Relaxed structures from a DFT study of the Cu vacancy on fcc Cu(210)

They can include metastable forms and reference structures, such as a clean host or a free molecule. Learned potentials proposed many of the starting structures, and made any amorphous part.

A slab (Cu95), relaxed in r2SCAN with the first 40 atoms held:
95
Lattice="7.1513 -7.9954 0 7.1513 7.9954 0 0 0 24" pbc="T T F"
Cu 3.576 -2.399 6.5
Cu 7.151 -2.399 6.5
Cu 10.727 -2.399 6.5
Cu 1.788 1.599 6.5
Cu 5.363 1.599 6.5
Cu 8.939 1.599 6.5
Cu 12.515 1.599 6.5
Cu 7.151 5.597 6.5
Cu 5.363 -3.998 7.3
Cu 8.939 -3.998 7.3
Cu 0 0 7.3
Cu 3.576 0 7.3
Cu 7.151 0 7.3
Cu 10.727 0 7.3
Cu 5.363 3.998 7.3
Cu 8.939 3.998 7.3
Cu 7.151 -5.597 8.099
Cu 1.788 -1.599 8.099
Cu 5.363 -1.599 8.099
Cu 8.939 -1.599 8.099
Cu 12.515 -1.599 8.099
Cu 3.576 2.399 8.099
Cu 7.151 2.399 8.099
Cu 10.727 2.399 8.099
Cu 3.576 -3.198 8.899
Cu 7.151 -3.198 8.899
Cu 10.727 -3.198 8.899
Cu 1.788 0.8 8.899
Cu 5.363 0.8 8.899
Cu 8.939 0.8 8.899
Cu 12.515 0.8 8.899
Cu 7.151 4.797 8.899
Cu 5.363 -4.797 9.698
Cu 8.939 -4.797 9.698
Cu 3.576 -0.799 9.698
Cu 7.151 -0.799 9.698
Cu 10.727 -0.799 9.698
Cu 5.363 3.198 9.698
Cu 8.939 3.198 9.698
Cu 7.151 7.196 9.698
Cu 7.152 -6.392 10.5
Cu 5.363 -2.394 10.502
Cu 8.943 -2.396 10.505
Cu 3.578 1.604 10.502
Cu 7.149 1.604 10.502
Cu 10.726 1.604 10.499
Cu 5.363 5.597 10.508
Cu 8.935 5.6 10.505
Cu 3.575 -3.988 11.298
Cu 7.152 -3.988 11.297
Cu 1.788 0.007 11.298
Cu 5.364 0.01 11.297
Cu 8.939 0.007 11.298
Cu 12.514 0.009 11.294
Cu 3.583 4.006 11.302
Cu 7.143 4.007 11.301
Cu 5.363 -5.58 12.091
Cu 8.94 -5.578 12.094
Cu 3.576 -1.58 12.096
Cu 7.151 -1.58 12.096
Cu 10.738 -1.585 12.097
Cu 5.363 2.429 12.11
Cu 8.938 2.418 12.093
Cu 7.139 6.41 12.097
Cu 7.153 -7.173 12.882
Cu 5.364 -3.179 12.883
Cu 8.942 -3.179 12.887
Cu 3.572 0.828 12.886
Cu 7.155 0.827 12.886
Cu 10.725 0.823 12.882
Cu 8.936 4.818 12.886
Cu 5.363 4.794 12.951
Cu 7.143 -4.816 13.732
Cu 1.793 -0.807 13.734
Cu 5.363 -0.822 13.736
Cu 8.934 -0.806 13.734
Cu 12.514 -0.815 13.733
Cu 3.606 3.202 13.743
Cu 7.122 3.203 13.742
Cu 10.734 3.181 13.732
Cu 5.363 1.581 14.449
Cu 3.581 -2.395 14.489
Cu 7.147 -2.395 14.489
Cu 10.716 -2.389 14.462
Cu 1.798 1.611 14.489
Cu 8.929 1.612 14.488
Cu 12.514 1.599 14.487
Cu 7.161 5.607 14.461
Cu 8.923 -3.979 15.145
Cu 8.954 4.019 15.143
Cu 7.154 -7.968 15.153
Cu 5.364 -3.978 15.16
Cu 3.579 0.021 15.159
Cu 7.148 0.021 15.158
Cu 10.723 0.027 15.153

A slab (Cu95), relaxed in r2SCAN with the first 40 atoms held:
95
Lattice="7.1513 -7.9954 0 7.1513 7.9954 0 0 0 24" pbc="T T F"
Cu 3.576 -2.399 6.5
Cu 7.151 -2.399 6.5
Cu 10.727 -2.399 6.5
Cu 1.788 1.599 6.5
Cu 5.363 1.599 6.5
Cu 8.939 1.599 6.5
Cu 12.515 1.599 6.5
Cu 7.151 5.597 6.5
Cu 5.363 -3.998 7.3
Cu 8.939 -3.998 7.3
Cu 0 0 7.3
Cu 3.576 0 7.3
Cu 7.151 0 7.3
Cu 10.727 0 7.3
Cu 5.363 3.998 7.3
Cu 8.939 3.998 7.3
Cu 7.151 -5.597 8.099
Cu 1.788 -1.599 8.099
Cu 5.363 -1.599 8.099
Cu 8.939 -1.599 8.099
Cu 12.515 -1.599 8.099
Cu 3.576 2.399 8.099
Cu 7.151 2.399 8.099
Cu 10.727 2.399 8.099
Cu 3.576 -3.198 8.899
Cu 7.151 -3.198 8.899
Cu 10.727 -3.198 8.899
Cu 1.788 0.8 8.899
Cu 5.363 0.8 8.899
Cu 8.939 0.8 8.899
Cu 12.515 0.8 8.899
Cu 7.151 4.797 8.899
Cu 5.363 -4.797 9.698
Cu 8.939 -4.797 9.698
Cu 3.576 -0.799 9.698
Cu 7.151 -0.799 9.698
Cu 10.727 -0.799 9.698
Cu 5.363 3.198 9.698
Cu 8.939 3.198 9.698
Cu 7.151 7.196 9.698
Cu 7.151 -6.396 10.509
Cu 5.373 -2.395 10.498
Cu 8.93 -2.395 10.498
Cu 3.579 1.602 10.504
Cu 7.151 1.612 10.498
Cu 10.723 1.602 10.504
Cu 5.365 5.6 10.509
Cu 8.937 5.6 10.509
Cu 3.594 -4.003 11.289
Cu 7.151 -3.994 11.296
Cu 10.709 -4.003 11.289
Cu 1.79 0.001 11.298
Cu 5.377 0.022 11.294
Cu 8.925 0.022 11.294
Cu 12.513 0.001 11.298
Cu 7.151 4.016 11.309
Cu 5.364 -5.594 12.107
Cu 8.938 -5.594 12.107
Cu 3.612 -1.583 12.072
Cu 7.151 -1.575 12.096
Cu 10.691 -1.583 12.072
Cu 5.377 2.436 12.113
Cu 8.925 2.436 12.113
Cu 7.151 6.38 12.149
Cu 7.151 -7.218 12.904
Cu 5.368 -3.187 12.889
Cu 8.935 -3.187 12.889
Cu 3.601 0.845 12.889
Cu 10.702 0.845 12.889
Cu 7.151 0.868 12.896
Cu 5.303 4.783 12.866
Cu 9 4.783 12.866
Cu 7.151 -4.836 13.705
Cu 1.876 -0.813 13.666
Cu 5.383 -0.805 13.726
Cu 8.92 -0.805 13.726
Cu 12.426 -0.813 13.666
Cu 3.601 3.183 13.777
Cu 10.702 3.183 13.777
Cu 7.151 3.354 13.814
Cu 3.611 -2.407 14.487
Cu 7.151 -2.404 14.486
Cu 10.692 -2.407 14.487
Cu 1.742 1.545 14.495
Cu 12.561 1.545 14.496
Cu 5.405 1.621 14.469
Cu 8.897 1.621 14.469
Cu 5.402 -4.019 15.146
Cu 8.901 -4.019 15.146
Cu 5.966 5.312 15.066
Cu 8.337 5.312 15.066
Cu 7.151 7.577 15.072
Cu 3.607 0.028 15.155
Cu 7.151 0.011 15.165
Cu 10.696 0.028 15.155

A slab (Cu95), relaxed in r2SCAN with the first 40 atoms held:
95
Lattice="7.1513 -7.9954 0 7.1513 7.9954 0 0 0 24" pbc="T T F"
Cu 3.576 -2.399 6.5
Cu 7.151 -2.399 6.5
Cu 10.727 -2.399 6.5
Cu 1.788 1.599 6.5
Cu 5.363 1.599 6.5
Cu 8.939 1.599 6.5
Cu 12.515 1.599 6.5
Cu 7.151 5.597 6.5
Cu 5.363 -3.998 7.3
Cu 8.939 -3.998 7.3
Cu 0 0 7.3
Cu 3.576 0 7.3
Cu 7.151 0 7.3
Cu 10.727 0 7.3
Cu 5.363 3.998 7.3
Cu 8.939 3.998 7.3
Cu 7.151 -5.597 8.099
Cu 1.788 -1.599 8.099
Cu 5.363 -1.599 8.099
Cu 8.939 -1.599 8.099
Cu 12.515 -1.599 8.099
Cu 3.576 2.399 8.099
Cu 7.151 2.399 8.099
Cu 10.727 2.399 8.099
Cu 3.576 -3.198 8.899
Cu 7.151 -3.198 8.899
Cu 10.727 -3.198 8.899
Cu 1.788 0.8 8.899
Cu 5.363 0.8 8.899
Cu 8.939 0.8 8.899
Cu 12.515 0.8 8.899
Cu 7.151 4.797 8.899
Cu 5.363 -4.797 9.698
Cu 8.939 -4.797 9.698
Cu 3.576 -0.799 9.698
Cu 7.151 -0.799 9.698
Cu 10.727 -0.799 9.698
Cu 5.363 3.198 9.698
Cu 8.939 3.198 9.698
Cu 7.151 7.196 9.698
Cu 7.153 -6.394 10.499
Cu 5.36 -2.392 10.502
Cu 8.942 -2.394 10.499
Cu 3.578 1.598 10.516
Cu 7.148 1.6 10.505
Cu 10.725 1.604 10.499
Cu 5.362 5.599 10.499
Cu 8.941 5.602 10.504
Cu 3.575 -3.986 11.296
Cu 7.15 -3.987 11.293
Cu 10.731 -3.991 11.297
Cu 1.795 0.007 11.308
Cu 5.356 0.01 11.307
Cu 8.94 0.006 11.299
Cu 12.514 0.009 11.293
Cu 7.147 4.005 11.297
Cu 5.363 -5.582 12.087
Cu 8.939 -5.587 12.088
Cu 3.577 -1.57 12.111
Cu 7.152 -1.58 12.094
Cu 10.735 -1.595 12.099
Cu 5.365 2.414 12.1
Cu 8.94 2.415 12.092
Cu 7.141 6.408 12.088
Cu 7.154 -7.18 12.882
Cu 5.368 -3.171 12.884
Cu 8.932 -3.18 12.882
Cu 7.151 0.82 12.89
Cu 10.727 0.818 12.878
Cu 5.374 4.798 12.928
Cu 8.934 4.818 12.882
Cu 3.571 0.791 12.967
Cu 7.139 -4.802 13.716
Cu 1.815 -0.802 13.742
Cu 5.343 -0.809 13.747
Cu 8.946 -0.819 13.73
Cu 12.504 -0.827 13.72
Cu 3.611 3.217 13.671
Cu 7.13 3.203 13.729
Cu 10.738 3.166 13.73
Cu 3.581 -2.422 14.443
Cu 7.16 -2.4 14.493
Cu 10.724 -2.407 14.475
Cu 1.739 1.591 14.48
Cu 5.383 1.594 14.461
Cu 8.934 1.607 14.485
Cu 12.519 1.598 14.482
Cu 7.167 5.606 14.452
Cu 7.168 0.012 15.15
Cu 14.272 -0.001 15.146
Cu 8.956 4.013 15.137
Cu 5.367 -3.979 15.156
Cu 8.947 -4.017 15.168
Cu 10.73 0.021 15.15
Cu 3.533 2.361 15.838

A slab (Cu95), relaxed in r2SCAN with the first 40 atoms held:
95
Lattice="7.1513 -7.9954 0 7.1513 7.9954 0 0 0 24" pbc="T T F"
Cu 3.576 -2.399 6.5
Cu 7.151 -2.399 6.5
Cu 10.727 -2.399 6.5
Cu 1.788 1.599 6.5
Cu 5.363 1.599 6.5
Cu 8.939 1.599 6.5
Cu 12.515 1.599 6.5
Cu 7.151 5.597 6.5
Cu 5.363 -3.998 7.3
Cu 8.939 -3.998 7.3
Cu 0 0 7.3
Cu 3.576 0 7.3
Cu 7.151 0 7.3
Cu 10.727 0 7.3
Cu 5.363 3.998 7.3
Cu 8.939 3.998 7.3
Cu 7.151 -5.597 8.099
Cu 1.788 -1.599 8.099
Cu 5.363 -1.599 8.099
Cu 8.939 -1.599 8.099
Cu 12.515 -1.599 8.099
Cu 3.576 2.399 8.099
Cu 7.151 2.399 8.099
Cu 10.727 2.399 8.099
Cu 3.576 -3.198 8.899
Cu 7.151 -3.198 8.899
Cu 10.727 -3.198 8.899
Cu 1.788 0.8 8.899
Cu 5.363 0.8 8.899
Cu 8.939 0.8 8.899
Cu 12.515 0.8 8.899
Cu 7.151 4.797 8.899
Cu 5.363 -4.797 9.698
Cu 8.939 -4.797 9.698
Cu 3.576 -0.799 9.698
Cu 7.151 -0.799 9.698
Cu 10.727 -0.799 9.698
Cu 5.363 3.198 9.698
Cu 8.939 3.198 9.698
Cu 7.151 7.196 9.698
Cu 7.154 -6.396 10.506
Cu 5.362 -2.392 10.499
Cu 8.936 -2.391 10.495
Cu 3.578 1.599 10.514
Cu 7.15 1.598 10.51
Cu 10.723 1.602 10.506
Cu 5.363 5.605 10.493
Cu 8.944 5.603 10.499
Cu 3.575 -3.991 11.295
Cu 7.15 -3.988 11.291
Cu 10.727 -3.987 11.291
Cu 1.797 0.01 11.305
Cu 5.363 0.012 11.305
Cu 8.931 0.008 11.303
Cu 12.514 0.007 11.302
Cu 7.153 4.008 11.29
Cu 5.363 -5.584 12.093
Cu 8.94 -5.587 12.093
Cu 3.576 -1.571 12.106
Cu 7.151 -1.569 12.103
Cu 10.723 -1.587 12.1
Cu 5.374 2.404 12.092
Cu 8.928 2.41 12.095
Cu 7.155 6.414 12.09
Cu 7.161 -7.185 12.89
Cu 5.363 -3.173 12.878
Cu 8.93 -3.166 12.878
Cu 10.721 0.813 12.886
Cu 5.373 4.825 12.873
Cu 8.939 4.825 12.881
Cu 3.579 0.785 12.962
Cu 7.143 0.79 12.957
Cu 7.148 -4.819 13.72
Cu 1.816 -0.803 13.748
Cu 5.367 -0.791 13.718
Cu 8.906 -0.802 13.747
Cu 12.514 -0.828 13.731
Cu 3.569 3.217 13.652
Cu 7.158 3.19 13.719
Cu 10.73 3.173 13.733
Cu 3.589 -2.415 14.439
Cu 7.145 -2.415 14.442
Cu 10.711 -2.388 14.501
Cu 1.772 1.596 14.5
Cu 5.371 1.623 14.461
Cu 8.94 1.603 14.46
Cu 12.52 1.596 14.482
Cu 7.157 5.602 14.484
Cu 5.369 -3.986 15.149
Cu 10.738 0.021 15.145
Cu 8.941 4.022 15.149
Cu 8.92 -3.99 15.174
Cu 14.287 0.008 15.155
Cu 5.371 4.019 15.172
Cu 3.575 2.513 15.887

A slab (Cu179), relaxed in r2SCAN with the first 96 atoms held:
179
Lattice="10.727 -7.9954 0 10.727 7.9954 0 0 0 26" pbc="T T F"
Cu 8.939 -5.597 6.5
Cu 12.515 -5.597 6.5
Cu 3.576 -1.599 6.5
Cu 7.151 -1.599 6.5
Cu 10.727 -1.599 6.5
Cu 14.303 -1.599 6.5
Cu 17.878 -1.599 6.5
Cu 5.364 2.399 6.5
Cu 8.939 2.399 6.5
Cu 12.515 2.399 6.5
Cu 16.09 2.399 6.5
Cu 10.727 6.396 6.5
Cu 10.727 -7.196 7.3
Cu 5.364 -3.198 7.3
Cu 8.939 -3.198 7.3
Cu 12.515 -3.198 7.3
Cu 16.09 -3.198 7.3
Cu 3.576 0.8 7.3
Cu 7.151 0.8 7.3
Cu 10.727 0.8 7.3
Cu 14.303 0.8 7.3
Cu 17.878 0.8 7.3
Cu 8.939 4.797 7.3
Cu 12.515 4.797 7.3
Cu 7.151 -4.797 8.099
Cu 10.727 -4.797 8.099
Cu 14.303 -4.797 8.099
Cu 1.788 -0.799 8.099
Cu 5.364 -0.799 8.099
Cu 8.939 -0.799 8.099
Cu 12.515 -0.8 8.099
Cu 16.09 -0.8 8.099
Cu 19.666 -0.8 8.099
Cu 7.151 3.198 8.099
Cu 10.727 3.198 8.099
Cu 14.303 3.198 8.099
Cu 8.939 -6.396 8.899
Cu 12.515 -6.396 8.899
Cu 3.576 -2.399 8.899
Cu 7.151 -2.399 8.899
Cu 10.727 -2.399 8.899
Cu 14.303 -2.399 8.899
Cu 17.878 -2.399 8.899
Cu 5.364 1.599 8.899
Cu 8.939 1.599 8.899
Cu 12.515 1.599 8.899
Cu 16.09 1.599 8.899
Cu 10.727 5.597 8.899
Cu 5.364 -3.998 9.698
Cu 8.939 -3.998 9.698
Cu 12.515 -3.998 9.698
Cu 0 0 9.698
Cu 3.576 0 9.698
Cu 7.151 0 9.698
Cu 10.727 0 9.698
Cu 14.303 0 9.698
Cu 17.878 0 9.698
Cu 5.364 3.998 9.698
Cu 8.939 3.998 9.698
Cu 12.515 3.998 9.698
Cu 10.727 -5.597 10.498
Cu 5.364 -1.599 10.498
Cu 8.939 -1.599 10.498
Cu 12.515 -1.599 10.498
Cu 16.09 -1.599 10.498
Cu 3.576 2.399 10.498
Cu 7.151 2.399 10.498
Cu 10.727 2.399 10.498
Cu 14.303 2.399 10.498
Cu 17.878 2.399 10.498
Cu 8.939 6.396 10.498
Cu 12.515 6.396 10.498
Cu 7.151 -3.198 11.297
Cu 10.727 -3.198 11.297
Cu 14.303 -3.198 11.297
Cu 1.788 0.8 11.297
Cu 5.364 0.8 11.297
Cu 8.939 0.8 11.297
Cu 12.515 0.8 11.297
Cu 16.09 0.8 11.297
Cu 19.666 0.8 11.297
Cu 7.151 4.797 11.297
Cu 10.727 4.797 11.297
Cu 14.303 4.797 11.297
Cu 8.939 -4.797 12.097
Cu 12.515 -4.797 12.097
Cu 3.576 -0.799 12.097
Cu 7.151 -0.799 12.097
Cu 10.727 -0.799 12.097
Cu 14.303 -0.799 12.097
Cu 17.878 -0.799 12.097
Cu 5.364 3.198 12.097
Cu 8.939 3.198 12.097
Cu 12.515 3.198 12.097
Cu 16.09 3.198 12.097
Cu 10.727 7.196 12.097
Cu 10.727 -6.394 12.904
Cu 5.366 -2.393 12.896
Cu 8.939 -2.392 12.894
Cu 12.514 -2.392 12.894
Cu 16.088 -2.393 12.897
Cu 3.573 1.604 12.9
Cu 7.153 1.606 12.895
Cu 10.727 1.606 12.897
Cu 14.301 1.606 12.895
Cu 17.881 1.603 12.9
Cu 8.942 5.605 12.897
Cu 12.512 5.605 12.897
Cu 7.153 -3.991 13.696
Cu 10.726 -3.986 13.692
Cu 14.3 -3.991 13.697
Cu 1.782 0.012 13.699
Cu 5.364 0.011 13.696
Cu 8.94 0.011 13.695
Cu 12.514 0.01 13.695
Cu 16.089 0.011 13.696
Cu 19.672 0.012 13.7
Cu 7.152 4.01 13.697
Cu 10.727 4.01 13.695
Cu 14.301 4.01 13.696
Cu 8.948 -5.579 14.495
Cu 12.504 -5.58 14.495
Cu 3.576 -1.575 14.492
Cu 7.154 -1.578 14.492
Cu 10.727 -1.579 14.493
Cu 14.299 -1.579 14.492
Cu 17.877 -1.574 14.492
Cu 5.365 2.42 14.493
Cu 8.94 2.423 14.494
Cu 12.514 2.422 14.494
Cu 16.089 2.42 14.492
Cu 10.727 6.431 14.505
Cu 5.362 -3.171 15.282
Cu 8.94 -3.172 15.281
Cu 12.513 -3.173 15.282
Cu 16.091 -3.171 15.283
Cu 3.574 0.825 15.284
Cu 7.154 0.827 15.284
Cu 10.727 0.824 15.284
Cu 14.299 0.825 15.284
Cu 17.879 0.824 15.285
Cu 8.936 4.83 15.284
Cu 12.518 4.83 15.284
Cu 10.726 -7.197 15.352
Cu 7.143 -4.799 16.137
Cu 10.726 -4.809 16.129
Cu 14.31 -4.799 16.138
Cu 1.758 -0.787 16.139
Cu 5.372 -0.808 16.13
Cu 8.94 -0.808 16.138
Cu 12.513 -0.809 16.139
Cu 16.081 -0.808 16.13
Cu 19.696 -0.79 16.143
Cu 7.155 3.198 16.133
Cu 10.727 3.18 16.138
Cu 14.299 3.196 16.133
Cu 10.729 5.584 16.841
Cu 8.927 -6.382 16.857
Cu 12.525 -6.381 16.856
Cu 3.563 -2.377 16.883
Cu 7.154 -2.391 16.886
Cu 10.726 -2.39 16.886
Cu 14.3 -2.391 16.887
Cu 17.889 -2.377 16.884
Cu 5.373 1.614 16.884
Cu 8.936 1.608 16.889
Cu 12.518 1.607 16.889
Cu 16.08 1.614 16.885
Cu 3.593 0.028 17.542
Cu 17.86 0.028 17.544
Cu 5.353 -3.961 17.559
Cu 8.942 -3.973 17.556
Cu 12.51 -3.972 17.557
Cu 16.099 -3.962 17.56
Cu 7.152 0.024 17.562
Cu 10.726 0.028 17.562
Cu 14.301 0.024 17.562
Cu 8.94 4.024 17.559
Cu 12.514 4.022 17.559

A slab (Cu179), relaxed in r2SCAN with the first 96 atoms held:
179
Lattice="10.727 -7.9954 0 10.727 7.9954 0 0 0 26" pbc="T T F"
Cu 8.939 -5.597 6.5
Cu 12.515 -5.597 6.5
Cu 3.576 -1.599 6.5
Cu 7.151 -1.599 6.5
Cu 10.727 -1.599 6.5
Cu 14.303 -1.599 6.5
Cu 17.878 -1.599 6.5
Cu 5.364 2.399 6.5
Cu 8.939 2.399 6.5
Cu 12.515 2.399 6.5
Cu 16.09 2.399 6.5
Cu 10.727 6.396 6.5
Cu 10.727 -7.196 7.3
Cu 5.364 -3.198 7.3
Cu 8.939 -3.198 7.3
Cu 12.515 -3.198 7.3
Cu 16.09 -3.198 7.3
Cu 3.576 0.8 7.3
Cu 7.151 0.8 7.3
Cu 10.727 0.8 7.3
Cu 14.303 0.8 7.3
Cu 17.878 0.8 7.3
Cu 8.939 4.797 7.3
Cu 12.515 4.797 7.3
Cu 7.151 -4.797 8.099
Cu 10.727 -4.797 8.099
Cu 14.303 -4.797 8.099
Cu 1.788 -0.799 8.099
Cu 5.364 -0.799 8.099
Cu 8.939 -0.799 8.099
Cu 12.515 -0.8 8.099
Cu 16.09 -0.8 8.099
Cu 19.666 -0.8 8.099
Cu 7.151 3.198 8.099
Cu 10.727 3.198 8.099
Cu 14.303 3.198 8.099
Cu 8.939 -6.396 8.899
Cu 12.515 -6.396 8.899
Cu 3.576 -2.399 8.899
Cu 7.151 -2.399 8.899
Cu 10.727 -2.399 8.899
Cu 14.303 -2.399 8.899
Cu 17.878 -2.399 8.899
Cu 5.364 1.599 8.899
Cu 8.939 1.599 8.899
Cu 12.515 1.599 8.899
Cu 16.09 1.599 8.899
Cu 10.727 5.597 8.899
Cu 5.364 -3.998 9.698
Cu 8.939 -3.998 9.698
Cu 12.515 -3.998 9.698
Cu 0 0 9.698
Cu 3.576 0 9.698
Cu 7.151 0 9.698
Cu 10.727 0 9.698
Cu 14.303 0 9.698
Cu 17.878 0 9.698
Cu 5.364 3.998 9.698
Cu 8.939 3.998 9.698
Cu 12.515 3.998 9.698
Cu 10.727 -5.597 10.498
Cu 5.364 -1.599 10.498
Cu 8.939 -1.599 10.498
Cu 12.515 -1.599 10.498
Cu 16.09 -1.599 10.498
Cu 3.576 2.399 10.498
Cu 7.151 2.399 10.498
Cu 10.727 2.399 10.498
Cu 14.303 2.399 10.498
Cu 17.878 2.399 10.498
Cu 8.939 6.396 10.498
Cu 12.515 6.396 10.498
Cu 7.151 -3.198 11.297
Cu 10.727 -3.198 11.297
Cu 14.303 -3.198 11.297
Cu 1.788 0.8 11.297
Cu 5.364 0.8 11.297
Cu 8.939 0.8 11.297
Cu 12.515 0.8 11.297
Cu 16.09 0.8 11.297
Cu 19.666 0.8 11.297
Cu 7.151 4.797 11.297
Cu 10.727 4.797 11.297
Cu 14.303 4.797 11.297
Cu 8.939 -4.797 12.097
Cu 12.515 -4.797 12.097
Cu 3.576 -0.799 12.097
Cu 7.151 -0.799 12.097
Cu 10.727 -0.799 12.097
Cu 14.303 -0.799 12.097
Cu 17.878 -0.799 12.097
Cu 5.364 3.198 12.097
Cu 8.939 3.198 12.097
Cu 12.515 3.198 12.097
Cu 16.09 3.198 12.097
Cu 10.727 7.196 12.097
Cu 10.727 -6.392 12.897
Cu 5.378 -2.395 12.895
Cu 8.94 -2.389 12.897
Cu 12.514 -2.388 12.897
Cu 16.076 -2.394 12.895
Cu 3.577 1.606 12.897
Cu 7.156 1.609 12.899
Cu 10.727 1.61 12.893
Cu 14.298 1.609 12.899
Cu 17.878 1.605 12.897
Cu 8.94 5.602 12.899
Cu 12.514 5.602 12.899
Cu 7.159 -3.993 13.703
Cu 10.727 -3.985 13.692
Cu 14.295 -3.992 13.702
Cu 1.788 0.001 13.69
Cu 5.379 0.019 13.698
Cu 8.945 0.021 13.695
Cu 12.508 0.022 13.695
Cu 16.076 0.019 13.698
Cu 19.667 0.001 13.69
Cu 7.134 4.002 13.688
Cu 10.728 4.014 13.701
Cu 14.32 4.001 13.687
Cu 8.947 -5.59 14.499
Cu 12.507 -5.589 14.499
Cu 3.615 -1.582 14.471
Cu 7.163 -1.57 14.498
Cu 10.727 -1.565 14.497
Cu 14.291 -1.569 14.498
Cu 17.84 -1.582 14.471
Cu 5.366 2.426 14.503
Cu 8.953 2.442 14.507
Cu 12.501 2.441 14.507
Cu 16.089 2.427 14.504
Cu 10.727 6.384 14.537
Cu 10.728 -7.215 15.295
Cu 5.383 -3.178 15.292
Cu 8.945 -3.173 15.286
Cu 12.51 -3.172 15.286
Cu 16.071 -3.177 15.291
Cu 3.59 0.832 15.28
Cu 17.864 0.832 15.281
Cu 7.17 0.851 15.291
Cu 10.727 0.872 15.294
Cu 14.284 0.852 15.291
Cu 8.89 4.795 15.256
Cu 12.565 4.793 15.257
Cu 10.727 -4.815 16.113
Cu 14.272 -4.832 16.149
Cu 1.865 -0.811 16.06
Cu 5.392 -0.796 16.139
Cu 8.953 -0.796 16.132
Cu 12.502 -0.795 16.131
Cu 16.062 -0.796 16.14
Cu 19.59 -0.811 16.06
Cu 7.183 -4.831 16.15
Cu 7.192 3.218 16.169
Cu 14.263 3.216 16.17
Cu 10.727 3.368 16.211
Cu 9.011 -6.452 16.897
Cu 12.444 -6.452 16.896
Cu 3.606 -2.39 16.877
Cu 7.178 -2.389 16.891
Cu 10.727 -2.395 16.887
Cu 14.276 -2.389 16.89
Cu 17.848 -2.389 16.876
Cu 5.378 1.615 16.889
Cu 8.985 1.639 16.859
Cu 12.469 1.64 16.86
Cu 16.076 1.615 16.889
Cu 16.055 -3.978 17.55
Cu 9.541 5.311 17.465
Cu 11.915 5.311 17.467
Cu 10.728 7.576 17.479
Cu 5.4 -3.979 17.551
Cu 8.963 -4.003 17.561
Cu 12.491 -4.003 17.56
Cu 3.584 0.024 17.557
Cu 7.186 0.048 17.558
Cu 10.727 0.021 17.565
Cu 14.268 0.049 17.558
Cu 17.871 0.024 17.558
